Relaxed structures from a DFT study of an N vacancy in a stack of monoclinic HfO2(001) between TaN(001) electrodes

They can include metastable forms and reference structures, such as a clean host or a free molecule. Learned potentials proposed many of the starting structures, and made any amorphous part.

A periodic cell (Hf60N64O120Ta65), relaxed in r2SCAN:
309
Lattice="11.465 0 0 0.1213 11.555 0 -0.4724 -0.1275 27.6599" pbc="T T T"
N 1.057 5.072 0.047
Ta 5.157 8.186 0.024
N 0.4 9.811 0.021
Ta 2.678 10.314 0.01
Ta 6.694 11.23 0.007
Ta 11.192 0.337 0.062
Ta 8.757 2.196 0.082
Ta 1.841 2.937 0.055
Ta 5.959 3.869 0.095
Ta 3.127 5.758 0.136
Ta 7.559 6.716 0.108
Ta 0.923 7.311 0.113
N 7.235 8.921 0.072
Ta 9.708 9.548 0.112
N 8.179 4.431 0.17
Ta 10.374 4.857 0.158
N 2.965 7.974 0.299
Ta 6.179 1.737 1.953
Ta 4.622 10.87 1.963
Ta 2.111 0.942 2.058
Ta 10.664 2.734 2.066
Ta 3.783 3.439 2.069
Ta 5.615 6.388 2.072
Ta 10.182 7.141 2.102
N 11.361 0.566 2.215
N 8.423 2.015 2.208
N 1.513 3.153 2.193
N 6 4.058 2.225
Ta 1.154 5.515 2.17
N 3.463 5.705 2.215
N 7.895 6.696 2.169
N 5.015 8.651 2.176
Ta 7.153 8.803 2.215
N 9.366 9.261 2.158
Ta 0.133 9.839 2.163
N 2.44 10.236 2.16
N 6.902 11.136 2.154
Ta 9.293 11.483 2.185
Ta 8.265 4.207 2.315
N 10.398 4.994 2.272
N 0.779 7.781 2.289
Ta 2.945 7.958 2.48
N 4.161 1.36 2.592
N 8.107 5.008 4.247
N 4.651 10.64 4.236
N 1.924 0.863 4.274
N 6.359 1.825 4.294
N 10.939 2.627 4.31
N 3.884 3.604 4.304
N 1.029 5.177 4.276
N 5.569 6.217 4.348
Ta 7.664 6.99 4.268
N 9.958 7.299 4.264
N 7.351 9.219 4.279
Ta 9.655 9.507 4.261
N 0.393 9.784 4.321
N 8.801 0.053 4.374
Ta 11.113 0.464 4.429
Ta 8.583 2.232 4.385
Ta 1.759 3.047 4.389
Ta 6.221 3.931 4.353
Ta 10.22 4.635 4.362
Ta 3.276 5.841 4.433
Ta 5.101 8.411 4.378
Ta 2.555 10.085 4.387
Ta 0.813 7.481 4.484
Ta 6.7 11.257 4.497
Ta 4.189 1.329 4.639
Ta 8.225 4.378 6.276
Ta 1.072 5.213 6.431
N 8.052 6.663 6.423
Ta 10.176 6.887 6.437
Ta 7.31 8.757 6.365
N 9.484 9.287 6.444
N 0.283 0.669 6.489
Ta 2.358 0.927 6.527
N 1.494 3.049 6.497
Ta 3.619 3.918 6.51
N 6.041 4.084 6.516
N 10.422 4.622 6.462
Ta 2.782 7.944 6.481
N 0.578 8.053 6.524
N 5.013 8.529 6.51
Ta 0.075 10.103 6.456
N 2.45 10.216 6.511
Ta 4.748 10.697 6.53
Ta 8.989 0.015 6.57
Ta 6.34 1.625 6.604
N 8.405 2.25 6.624
Ta 10.591 2.447 6.559
N 3.805 6.052 6.556
Ta 5.823 6.369 6.616
N 7.009 10.969 6.554
N 4.276 1.97 6.755
N 8.194 4.472 8.486
Ta 10.251 4.984 8.526
Ta 3.025 5.918 8.535
Ta 0.622 7.255 8.483
Ta 11.211 0.537 8.551
Ta 4.363 0.924 8.638
Ta 1.943 3.236 8.585
N 3.875 3.949 8.646
Ta 6.081 4.271 8.643
Ta 7.741 6.622 8.62
N 9.927 7.148 8.591
Ta 5.451 8.39 8.581
N 7.43 8.859 8.569
Ta 9.592 9.51 8.568
N 0.161 9.841 8.604
Ta 2.186 10.371 8.594
N 4.731 10.372 8.647
N 2.117 1.022 8.689
Ta 8.515 1.956 8.727
N 2.636 8.172 8.74
Ta 6.914 11.078 8.652
N 10.546 2.741 8.777
N 0.979 5.111 8.774
N 8.993 -0.024 8.935
N 6.345 1.767 8.893
N 5.479 6.269 8.915
O 10.091 5.04 10.568
O 0.423 7.416 10.634
O 5.193 8.252 10.628
O 9.513 8.921 10.624
O 1.746 10.205 10.635
O 4.211 0.066 10.737
O 0.042 1.266 10.652
O 2.384 3.093 10.659
O 6.353 4.217 10.726
O 3.156 6.204 10.708
O 6.898 10.704 10.669
Hf 2.256 8.165 10.828
O 7.719 6.701 10.853
Hf 10.521 3.092 11.013
Hf 5.772 6.227 11.134
Hf 9.95 6.95 11.443
Hf 3.394 1.617 11.559
Hf 5.118 10.005 11.639
Hf 7.178 2.571 11.68
Hf 8.455 10.09 11.793
Hf 2.512 4.698 11.927
Hf 0.534 11.339 11.898
O 5.208 2.175 12.173
O 0.53 4.314 12.226
O 9.975 11.27 12.179
O 3.364 9.023 12.306
O 9.176 2.788 12.601
O 4.476 5.019 12.703
O 2.183 0.471 12.763
O 6.763 9.65 12.943
O 7.532 0.663 13.004
O 9.721 5.51 13.11
O 5.675 7.185 13.062
O 9.042 8.377 13.145
O 2.968 2.96 13.205
O 0.84 9.701 13.158
O 6.901 3.646 13.441
O -0.06 1.198 13.55
O 2.194 6.01 13.498
O 4.629 10.854 13.495
Hf 9.396 0.923 13.947
Hf 0.146 5.538 13.919
Hf 4.912 3.271 13.998
Hf 2.725 10.093 14.003
Hf 7.22 7.894 14.118
Hf 8.626 4.277 14.325
Hf 4.061 6.508 14.309
Hf 10.902 8.746 14.291
Hf 6.388 11.258 14.444
Hf 1.619 1.904 14.459
O 9.874 10.594 14.687
O 0.76 3.713 14.843
O 7.706 6.062 14.793
O 3.25 8.345 14.827
O 5.419 1.519 14.883
O 9.474 2.545 15.321
O 4.954 4.877 15.342
O 0.348 7.156 15.33
O 2.578 0.223 15.389
O 7.231 9.504 15.423
O 7.942 0.492 15.664
O 3.393 2.794 15.735
O 10.258 5.075 15.651
O 5.729 7.422 15.693
O 1.203 9.683 15.659
O 9.749 8.448 16.089
O 7.496 3.901 16.178
O 2.971 6.184 16.155
O 5.271 10.854 16.214
O 0.624 1.587 16.273
Hf 11.171 3.403 16.612
Hf 6.594 5.702 16.614
Hf 2.05 7.996 16.57
Hf 8.955 10.326 16.572
Hf 4.261 1.122 16.656
Hf 7.983 2.126 17.025
Hf 3.424 4.43 17.045
Hf 10.317 6.708 16.987
Hf 5.771 9.052 17.043
Hf 1.251 11.304 17.015
O 10.69 11.06 17.33
O 8.318 6.378 17.417
O 3.772 8.696 17.439
O 6.003 1.74 17.511
O 1.439 4.07 17.468
O 0.744 6.988 17.939
O 2.991 0.069 18.012
O 9.878 2.363 17.999
O 5.324 4.689 18.014
O 7.661 9.312 17.963
O 1.494 9.445 18.23
O 8.293 0.224 18.251
O 10.62 4.818 18.274
O 6.064 7.145 18.325
O 3.742 2.54 18.371
O 9.951 7.682 18.826
O 0.74 0.771 18.92
O 7.627 3.153 18.881
O 3.058 5.475 18.856
O 5.397 10.109 18.863
Hf 10.198 0.478 19.203
Hf 7.955 7.409 19.233
Hf 3.387 9.753 19.205
Hf 5.625 2.823 19.315
Hf 1.045 5.14 19.259
Hf 0.229 8.41 19.585
Hf 7.128 10.81 19.606
Hf 2.446 1.56 19.72
Hf 9.383 3.802 19.661
Hf 4.79 6.11 19.697
O 10.579 10.119 19.837
O 8.444 5.599 20.07
O 3.941 7.954 20.08
O 6.184 1.093 20.213
O 1.541 3.387 20.176
O 1.154 6.778 20.529
O 7.963 9.103 20.501
O 10.266 2.115 20.649
O 3.49 11.416 20.614
O 5.68 4.438 20.675
O 1.919 9.341 20.76
O 8.694 0.082 20.852
O 10.967 4.708 20.904
O 6.502 6.976 20.997
O 4.166 2.421 21.059
O 1.456 1.278 21.548
O 3.615 5.75 21.494
O 10.644 8.082 21.498
O 6.084 10.526 21.495
O 8.256 3.418 21.604
Hf 9.663 9.829 21.738
Hf 2.718 7.597 21.783
Hf 0.397 3.033 21.925
Hf 7.39 5.233 21.877
Hf 5.087 0.792 22.03
Hf 2.083 10.946 22.142
Hf 6.411 8.711 22.166
O -0.003 10.77 22.196
Hf 8.706 1.552 22.253
Hf 10.811 6.254 22.429
Hf 4.212 4.109 22.473
O 4.48 8.154 22.756
O 8.877 5.998 22.924
O 2.232 3.409 23.021
O 8.27 8.888 23.001
O 6.827 1.352 23.068
O 1.461 6.634 23.193
O 3.948 11.191 23.223
O 10.42 1.995 23.343
O 5.917 5.057 23.275
O 2.241 9.081 23.274
O -0.07 4.453 23.411
O 9.146 11.261 23.433
O 4.543 2.227 23.704
O 1.517 0.388 24.048
O 6.103 9.421 24.094
Hf 11.153 11.421 24.131
O 3.593 5.032 24.333
O 10.774 7.084 24.303
Hf 4.047 9.368 24.432
Hf 1.594 4.958 24.52
Hf 2.697 1.839 24.644
Hf 7.879 10.135 24.645
O -0.297 9.614 24.691
Hf 1.031 8.184 24.776
Hf 6.157 1.891 25.18
Hf 5.317 5.791 25.273
Hf 10.185 2.822 25.427
O 8.228 2.289 25.534
O 1.186 3.065 25.466
Hf 9.216 6.776 25.521
O 6.54 -0.119 25.565
O 7.212 6.455 25.608
O 4.525 7.741 25.56
O 5.767 3.833 25.7
O 9.77 4.786 25.686
O 2.376 9.498 25.697
O 10.538 0.76 25.782
O 8.835 8.889 25.782
O 1.584 6.469 25.897
N 1.456 0.631 27.44
Ta 3.686 1.246 27.449
N 6.011 1.69 27.406
N 4.29 10.428 27.392
N 10.439 2.622 27.537
N 3.37 3.542 27.451
N 4.966 5.882 27.481
N 8.476 -0.095 27.646
N 9.478 6.966 27.61

A periodic cell (Hf60N65O120Ta65), relaxed in r2SCAN:
310
Lattice="11.465 0 0 0.1213 11.555 0 -0.4724 -0.1275 27.6599" pbc="T T T"
N 8.958 0.021 0.01
Ta 11.192 0.272 0.05
Ta 1.844 2.945 0.025
N 1.044 5.069 0.032
Ta 5.205 8.188 0.009
N 0.451 9.774 0.011
Ta 2.689 10.311 0.004
Ta 6.722 11.219 0.012
Ta 8.759 2.208 0.073
Ta 5.957 3.848 0.085
Ta 3.127 5.769 0.125
Ta 7.544 6.738 0.092
Ta 0.903 7.309 0.119
N 7.278 8.923 0.078
Ta 9.724 9.504 0.11
N 8.17 4.418 0.163
Ta 10.344 4.791 0.167
N 2.978 7.995 0.228
Ta 2.129 0.905 2.023
Ta 6.17 1.71 1.955
Ta 10.684 2.745 2.049
Ta 3.775 3.43 2.04
Ta 4.619 10.862 1.967
Ta 1.183 5.469 2.141
Ta 5.596 6.358 2.052
Ta 10.16 7.268 2.101
N 11.365 0.545 2.177
N 8.436 2.023 2.203
N 1.52 3.13 2.172
N 6.008 4.027 2.215
N 3.5 5.607 2.247
N 7.882 6.721 2.159
N 4.999 8.617 2.19
Ta 7.147 8.821 2.242
N 9.339 9.329 2.182
Ta 0.167 9.757 2.158
N 2.45 10.197 2.172
N 6.9 11.126 2.166
Ta 9.314 11.499 2.191
Ta 8.259 4.208 2.315
N 10.397 5.049 2.256
N 0.816 7.72 2.335
Ta 2.964 7.781 2.3
N 4.154 1.369 2.6
N 8.086 5.014 4.246
N 4.665 10.603 4.215
N 1.935 0.943 4.285
N 6.358 1.817 4.308
N 10.911 2.613 4.296
N 3.855 3.589 4.313
Ta 10.199 4.619 4.334
N 0.985 5.13 4.266
N 5.543 6.234 4.342
Ta 7.694 7.002 4.267
N 10.003 7.291 4.283
N 7.456 9.236 4.287
Ta 9.713 9.541 4.294
N 0.471 9.761 4.309
N 8.811 0.063 4.376
Ta 11.103 0.43 4.396
Ta 8.574 2.236 4.388
Ta 1.743 3.07 4.405
Ta 6.22 3.935 4.35
Ta 3.227 5.806 4.442
Ta 5.294 8.414 4.374
Ta 2.564 10.424 4.387
Ta 0.827 7.361 4.518
N 3.014 8.123 4.454
Ta 6.713 11.228 4.49
Ta 4.227 1.266 4.638
Ta 8.209 4.371 6.271
N 10.405 4.644 6.436
N 8.034 6.669 6.421
Ta 7.304 8.775 6.352
Ta 0.119 10.097 6.443
N 0.237 0.698 6.482
Ta 10.573 2.474 6.546
N 1.494 3.049 6.499
Ta 3.612 3.915 6.52
N 6.02 4.075 6.512
Ta 1.057 5.214 6.455
Ta 10.168 6.902 6.467
N 0.565 8.039 6.518
N 5.02 8.495 6.521
N 9.504 9.299 6.46
N 2.464 10.18 6.504
Ta 4.752 10.649 6.527
Ta 9.014 0.025 6.578
Ta 2.334 0.898 6.55
Ta 6.325 1.618 6.618
N 8.387 2.249 6.626
N 3.797 6.053 6.564
Ta 5.815 6.359 6.63
Ta 2.706 7.87 6.567
N 7.044 10.986 6.563
N 4.244 1.953 6.721
N 8.175 4.461 8.488
Ta 10.226 4.978 8.525
Ta 0.598 7.258 8.518
Ta 11.188 0.523 8.55
Ta 4.356 0.919 8.623
Ta 1.929 3.218 8.595
N 3.871 3.908 8.646
Ta 6.065 4.255 8.642
Ta 3.011 5.897 8.566
Ta 7.732 6.62 8.628
N 9.907 7.152 8.618
Ta 5.463 8.376 8.595
N 7.429 8.865 8.562
Ta 9.601 9.5 8.581
N 0.154 9.814 8.607
Ta 2.147 10.385 8.601
N 4.763 10.373 8.639
N 2.1 1.027 8.707
Ta 8.503 1.956 8.726
Ta 6.926 11.096 8.657
N 10.545 2.736 8.765
N 0.958 5.106 8.777
N 2.629 8.162 8.778
N 8.998 -0.034 8.932
N 6.335 1.778 8.901
N 5.47 6.252 8.925
O 0.018 1.256 10.646
O 10.075 5.035 10.569
O 5.194 8.247 10.633
O 9.496 8.924 10.63
O 1.734 10.208 10.645
O 4.199 0.062 10.722
O 2.364 3.088 10.669
O 6.355 4.213 10.735
O 3.145 6.192 10.725
O 0.404 7.409 10.65
O 6.896 10.704 10.671
Hf 2.242 8.16 10.841
O 7.716 6.697 10.857
Hf 10.506 3.087 11.006
Hf 5.769 6.216 11.138
Hf 9.931 6.944 11.447
Hf 3.391 1.614 11.554
Hf 5.112 10.007 11.635
Hf 7.173 2.569 11.678
Hf 8.446 10.094 11.807
Hf 2.503 4.69 11.941
Hf 0.53 11.342 11.905
O 5.204 2.168 12.172
O 0.519 4.318 12.23
O 9.972 11.266 12.185
O 3.365 9.029 12.306
O 9.171 2.783 12.601
O 4.473 5.013 12.71
O 2.18 0.474 12.763
O 6.751 9.644 12.945
O 7.531 0.65 13.004
O 9.711 5.509 13.11
O 5.671 7.178 13.065
O 2.967 2.956 13.206
O 9.035 8.377 13.15
O 0.839 9.698 13.159
O 6.898 3.638 13.443
O 2.189 6.01 13.503
O 4.625 10.864 13.488
O -0.063 1.197 13.554
Hf 9.393 0.922 13.948
Hf 0.138 5.539 13.919
Hf 4.909 3.268 13.999
Hf 2.724 10.093 14.002
Hf 7.214 7.891 14.12
Hf 8.622 4.274 14.326
Hf 4.058 6.505 14.311
Hf 10.899 8.745 14.291
Hf 6.383 11.255 14.444
Hf 1.618 1.903 14.46
O 9.871 10.592 14.688
O 0.76 3.713 14.844
O 7.703 6.059 14.795
O 3.25 8.345 14.825
O 5.42 1.517 14.885
O 9.473 2.545 15.323
O 4.953 4.874 15.346
O 0.347 7.156 15.332
O 2.578 0.223 15.389
O 7.229 9.503 15.423
O 10.256 5.075 15.65
O 7.941 0.492 15.663
O 3.393 2.793 15.734
O 5.728 7.42 15.694
O 1.204 9.683 15.658
O 9.748 8.447 16.09
O 7.495 3.899 16.179
O 2.972 6.185 16.157
O 5.267 10.851 16.211
O 0.625 1.588 16.275
Hf 11.172 3.404 16.612
Hf 6.595 5.701 16.614
Hf 2.05 7.996 16.567
Hf 8.955 10.326 16.571
Hf 4.262 1.122 16.655
Hf 7.984 2.125 17.025
Hf 3.425 4.43 17.045
Hf 10.318 6.707 16.986
Hf 5.773 9.051 17.042
Hf 1.252 11.304 17.013
O 10.691 11.061 17.327
O 8.319 6.374 17.419
O 3.773 8.696 17.437
O 6.004 1.739 17.512
O 1.44 4.071 17.468
O 0.744 6.988 17.937
O 2.992 0.07 18.011
O 9.879 2.364 18
O 5.326 4.688 18.015
O 7.662 9.312 17.962
O 8.294 0.225 18.248
O 1.495 9.445 18.225
O 10.621 4.819 18.273
O 6.067 7.145 18.325
O 3.744 2.542 18.368
O 9.953 7.682 18.825
O 0.741 0.771 18.919
O 7.63 3.156 18.881
O 3.061 5.473 18.855
O 5.399 10.112 18.86
Hf 10.2 0.48 19.2
Hf 7.958 7.407 19.233
Hf 3.39 9.754 19.201
Hf 5.627 2.825 19.313
Hf 1.047 5.143 19.257
Hf 0.232 8.411 19.581
Hf 7.13 10.811 19.602
Hf 2.447 1.562 19.716
Hf 9.386 3.804 19.661
Hf 4.793 6.109 19.696
O 10.581 10.119 19.831
O 8.45 5.602 20.078
O 3.945 7.954 20.075
O 6.19 1.096 20.21
O 1.543 3.389 20.174
O 1.163 6.783 20.521
O 7.966 9.104 20.497
O 10.268 2.118 20.647
O 3.496 11.419 20.609
O 5.685 4.439 20.674
O 8.698 0.083 20.847
O 1.924 9.344 20.753
O 10.972 4.713 20.903
O 6.507 6.975 20.998
O 4.169 2.424 21.053
O 1.458 1.279 21.542
O 3.619 5.751 21.492
O 10.647 8.08 21.493
O 6.087 10.527 21.488
O 8.259 3.418 21.607
Hf 9.668 9.829 21.731
Hf 2.722 7.597 21.775
Hf 0.402 3.037 21.922
Hf 7.391 5.233 21.883
Hf 5.091 0.793 22.023
Hf 2.089 10.949 22.134
Hf 6.418 8.713 22.16
O 0.004 10.764 22.188
Hf 8.709 1.552 22.25
Hf 10.81 6.257 22.437
Hf 4.214 4.11 22.471
O 4.487 8.16 22.748
O 8.877 5.993 22.942
O 2.235 3.408 23.018
O 8.278 8.883 22.995
O 6.832 1.345 23.066
O 1.46 6.64 23.187
O 3.954 11.193 23.216
O 10.426 1.99 23.339
O 5.917 5.051 23.274
O 2.247 9.082 23.262
O -0.065 4.458 23.406
O 9.153 11.257 23.423
O 4.549 2.226 23.696
O 1.523 0.394 24.04
O 6.115 9.431 24.085
Hf 11.161 11.427 24.119
O 3.588 5.037 24.333
O 10.775 7.097 24.307
Hf 4.061 9.372 24.419
Hf 1.59 4.962 24.523
Hf 2.707 1.842 24.638
Hf 7.896 10.127 24.641
O -0.288 9.62 24.689
Hf 1.047 8.202 24.763
Hf 6.16 1.877 25.172
Hf 5.312 5.783 25.284
Hf 10.185 2.805 25.432
O 8.225 2.279 25.532
O 1.19 3.064 25.46
Hf 9.211 6.756 25.509
O 7.212 6.444 25.6
O 4.545 7.751 25.552
O 6.686 11.425 25.573
O 5.771 3.816 25.692
O 9.779 4.773 25.69
O 2.39 9.519 25.677
O 10.528 0.731 25.781
O 8.846 8.872 25.776
O 1.542 6.482 25.883
N 1.453 0.648 27.433
Ta 3.701 1.244 27.443
N 6.018 1.672 27.409
N 3.382 3.523 27.435
N 4.311 10.423 27.406
N 10.449 2.591 27.52
N 4.967 5.856 27.47
N 9.489 6.944 27.599
